Relaxed surfaces of Y2Zr2N3 (Cm)

Miller indices refer to the conventional cell with roughly a = 11.1 Å, b = 3.4 Å, c = 5.8 Å, beta = 100.2°. A slab's termination, or an adsorbate's site, needn't be the most stable one. Unless it was free, the lattice is the bulk crystal's, which may come from another functional.

A (31-1) slab (15 N, 10 Y and 10 Zr atoms), relaxed in r2SCAN with the first 7 atoms held:
35
Lattice="6.6848 0 0 -3.23 6.7189 0 0 0 25.0521" pbc="T T F"
Zr 1.807 4.889 12.428
Y 1.684 1.473 12.514
N 3.376 3.23 12.466
Zr -1.67 4.863 12.542
Y 4.945 1.397 12.624
N 0.063 6.421 12.602
N 3.441 6.43 12.571
N 0.068 3.103 7.734
N 3.425 6.71 7.743
Zr 5.202 1.628 7.782
N 3.404 3.083 7.828
Y -1.668 4.827 7.789
Y 1.786 4.847 7.774
Zr 1.661 1.609 7.963
N 1.711 1.578 10.086
Zr 0.083 3.253 10.073
Zr 3.331 3.237 10.175
N -1.633 4.77 10.181
N 1.772 4.806 10.151
Y 0.033 6.436 10.22
Y 3.452 6.528 10.151
Zr 3.5 6.533 14.836
Y 3.349 3.152 14.878
N -1.633 4.867 14.903
Zr 0.028 6.482 14.916
N 1.671 1.37 14.957
N 4.964 1.357 14.984
Y -0.033 3.07 14.967
Zr 4.903 1.413 17.127
Zr 1.727 1.456 17.141
N 3.314 2.957 17.288
Y -1.639 4.747 17.268
N 0.076 6.534 17.268
N -0.006 3.005 17.354
Y 1.599 4.694 17.523

A (001) slab (9 N, 6 Y and 6 Zr atoms), relaxed in r2SCAN with the first 7 atoms held:
21
Lattice="3.3557 0 0 -1.6779 5.634 0 0 0 30.7821" pbc="T T F"
Zr 1.678 3.591 13.326
N 0 2.251 13.997
Y 1.678 0.606 14.687
N 1.678 4.607 15.37
Zr 0 3.154 16.027
N 1.678 1.732 16.8
Y 0 0.196 17.456
Zr 1.678 4.749 7.831
N 0 3.474 8.372
Y 1.678 1.788 8.958
N 0 0.118 9.657
Zr 0 4.284 10.476
N 1.678 2.831 11.112
Y 0 1.32 11.769
Zr 1.678 2.479 18.997
N 0 1.153 19.687
Y 0 5.078 20.326
N 1.678 3.496 21.126
Zr 0 2.001 21.694
N 1.678 0.525 22.4
Y 1.678 4.722 23.144

A (101) slab (15 N, 10 Y and 10 Zr atoms), relaxed in r2SCAN with the first 7 atoms held:
35
Lattice="3.3557 0 0 0 13.6092 0 0 0 24.8273" pbc="T T F"
Zr 0 6.952 12.349
Y 0 3.668 12.415
N 1.678 8.547 12.359
Y 0 10.316 12.419
Zr 0 13.596 12.426
N 1.678 5.337 12.459
N 1.678 12.098 12.478
Y 0 0.012 7.742
Y 0 7.16 7.693
N 1.678 11.899 7.734
N 1.678 1.886 7.769
N 1.678 8.776 7.753
Zr 0 3.258 7.889
Zr 0 10.337 7.94
N 0 3.425 9.97
N 0 0.206 10.084
Zr 1.678 1.768 10.115
Y 1.678 5.236 10.068
N 0 6.978 10.08
Zr 1.678 8.471 10.102
Y 1.678 12.176 10.129
Y 1.678 1.815 14.722
Zr 1.678 5.171 14.727
Y 1.678 8.72 14.742
Zr 1.678 12.072 14.692
N 0 0.055 14.794
N 0 3.615 14.819
N 0 10.426 14.824
Zr 0 3.625 16.93
Zr 0 10.186 17.008
N 1.678 1.938 17.087
N 1.678 5.138 17.107
Y 0 6.873 17.135
Y 0 0.314 17.158
N 1.678 8.833 17.192

A (201) slab (12 N, 8 Y and 8 Zr atoms), relaxed in r2SCAN with the first 11 atoms held:
28
Lattice="3.3557 0 0 -1.6779 8.8077 0 0 0 28.8509" pbc="T T F"
N 0 1.422 11.768
Zr 1.678 3.008 12.093
N 0 4.542 12.527
Y 1.678 6.231 13.057
N 0 7.933 13.59
Zr 0 0.583 13.94
Y 0 4.133 14.911
N 1.678 5.73 15.399
Zr 0 7.316 15.724
N 0 0.042 16.158
Y 1.678 1.732 16.688
Y 1.678 4.494 7.645
N 0 5.972 8.205
Zr 1.678 7.435 8.775
N 1.678 0.119 9.011
Y 0 1.835 9.341
N 1.678 3.605 9.87
Zr 0 5.014 10.328
Y 0 8.656 11.356
N 0 3.429 17.26
Zr 1.678 4.917 17.546
Y 1.678 8.367 18.479
N 1.678 1.183 19.043
Zr 0 2.871 19.404
N 1.678 4.363 19.799
Y 0 5.973 20.387
N 1.678 7.772 20.85
Zr 1.678 0.369 21.013

A (100) slab (9 N, 6 Y and 6 Zr atoms), relaxed in r2SCAN with the first 7 atoms held:
21
Lattice="3.3557 0 0 0 5.7815 0 0 0 30.4195" pbc="T T F"
Y 1.678 0.974 13.181
Y 0 3.959 13.306
N 0 1.964 14.664
N 1.678 4.896 14.689
Zr 0 0.144 15.937
Zr 1.678 2.879 15.851
N 1.678 1.065 17.239
Y 0 5.728 7.707
Y 1.678 2.858 7.782
N 1.678 0.899 9.14
N 0 3.834 9.195
Zr 0 1.822 10.321
Zr 1.678 4.859 10.394
N 0 5.77 11.717
Y 0 2.046 18.694
Y 1.678 5.035 18.845
N 0 0.155 20.128
N 1.678 3.056 20.166
Zr 0 3.914 21.464
Zr 1.678 1.22 21.579
N 0 2.12 22.413

A (20-3) slab (18 N, 12 Y and 12 Zr atoms), relaxed in r2SCAN with the first 17 atoms held:
42
Lattice="3.3557 0 0 1.6779 16.7894 0 0 0 27.9533" pbc="T T F"
N 3.356 8.789 11.6
Zr 1.678 1.951 11.9
Y 3.356 4.802 12.3
N 3.356 14.514 12.596
Zr 1.678 7.755 12.685
N 3.356 0.805 13.009
Y 3.356 10.436 13.364
N 1.678 3.487 13.504
Zr 1.678 13.438 13.805
Y 3.356 16.289 14.204
N 1.678 9.212 14.501
Zr 3.356 2.453 14.59
N 3.356 12.292 14.914
Y 1.678 5.133 15.268
N 1.678 14.974 15.409
Zr 3.356 8.135 15.709
Y 1.678 10.986 16.109
Y 3.356 9.524 7.656
Zr 1.678 12.438 8.341
N 1.678 8.38 8.807
N 3.356 11.344 9.204
Y 1.678 4.207 9.536
N 1.678 13.87 9.864
Zr 3.356 7.252 9.984
Y 1.678 10.071 10.43
N 3.356 3.092 10.727
Zr 3.356 13.002 10.865
N 1.678 6.053 11.033
Y 1.678 15.728 11.332
N 3.356 3.962 16.409
Zr 3.356 14.042 16.595
N 1.678 7 16.907
Y 1.678 16.709 17.059
N 3.356 9.607 17.331
Zr 1.678 2.826 17.537
N 3.356 15.601 18.039
Y 3.356 5.655 18.136
Zr 1.678 8.601 18.292
N 3.356 1.604 18.7
N 1.678 4.243 19.267
Y 1.678 0.327 19.784
Zr 3.356 3.144 20.167

A (401) slab (15 N, 10 Y and 10 Zr atoms), relaxed in r2SCAN with the first 14 atoms held:
35
Lattice="3.3557 0 0 -1.6779 13.7935 0 0 0 27.3379" pbc="T T F"
Zr 1.678 9.251 11.59
N 1.678 5.111 12.012
Y 1.678 1.098 12.287
N 0 10.617 12.413
Zr 0 6.425 12.733
N 0 2.51 13.178
Y 1.678 12.107 13.369
Zr 1.678 3.955 13.908
N 0 13.608 14.33
Y 0 9.595 14.605
N 0 5.32 14.731
Zr 0 1.129 15.051
N 1.678 11.007 15.496
Y 1.678 6.81 15.687
Y 1.678 11.877 7.695
N 0 13.191 8.596
Y 0 9.038 8.733
Zr 0 0.654 9.496
N 1.678 10.458 9.654
Y 1.678 6.398 9.988
N 1.678 2.031 10.144
Zr 0 11.715 10.437
N 0 7.818 10.883
Y 0 3.542 10.999
Zr 0 12.44 16.254
N 0 8.322 16.633
Y 0 4.175 16.804
N 0 0.042 17.08
Zr 1.678 9.636 17.461
N 1.678 5.542 17.783
Y 1.678 1.298 18.126
Zr 0 7.205 18.643
N 0 2.993 18.959
N 1.678 8.334 19.059
Zr 1.678 4.286 19.468

A (601) slab (21 N, 14 Y and 14 Zr atoms), relaxed in r2SCAN with the first 21 atoms held:
49
Lattice="3.3557 0 0 -1.6779 19.2302 0 0 0 28.2129" pbc="T T F"
Y 0 4.298 11.714
N 0 8.487 12.031
Zr 0 12.427 12.061
N 0 16.626 12.249
Y 1.678 1.655 12.639
N 1.678 5.672 12.85
Zr 1.678 9.833 12.93
Y 1.678 17.991 13.377
N 0 2.95 13.693
Zr 0 6.89 13.724
N 0 11.089 13.911
Y 0 15.348 14.301
N 1.678 0.135 14.513
Zr 1.678 4.296 14.593
Y 1.678 12.453 15.04
Zr 0 1.353 15.387
N 1.678 16.643 15.356
N 0 5.552 15.574
Y 0 9.811 15.964
N 0 13.828 16.176
Zr 0 17.988 16.256
Y 1.678 18.5 7.721
Y 0 15.544 8.375
N 1.678 0.452 8.782
Y 1.678 12.738 9.319
N 1.678 16.834 9.476
Zr 0 1.622 9.811
Y 0 9.9 10.092
N 0 14.061 10.371
Zr 0 17.981 10.422
N 1.678 2.864 10.638
Y 1.678 7.179 10.989
N 1.678 11.226 11.184
Zr 1.678 15.38 11.213
Y 1.678 6.829 16.719
N 1.678 11.028 16.951
Zr 1.678 15.037 17.154
N 0 0.017 17.269
Y 0 4.112 17.494
N 0 8.266 17.816
Zr 0 12.48 18.04
Y 1.678 1.104 18.471
N 1.678 5.353 18.635
N 1.678 13.58 18.586
Zr 1.678 9.444 18.794
N 0 2.691 19.505
Zr 0 6.897 19.685
Zr 1.678 3.905 20.159
N 1.678 7.975 20.224
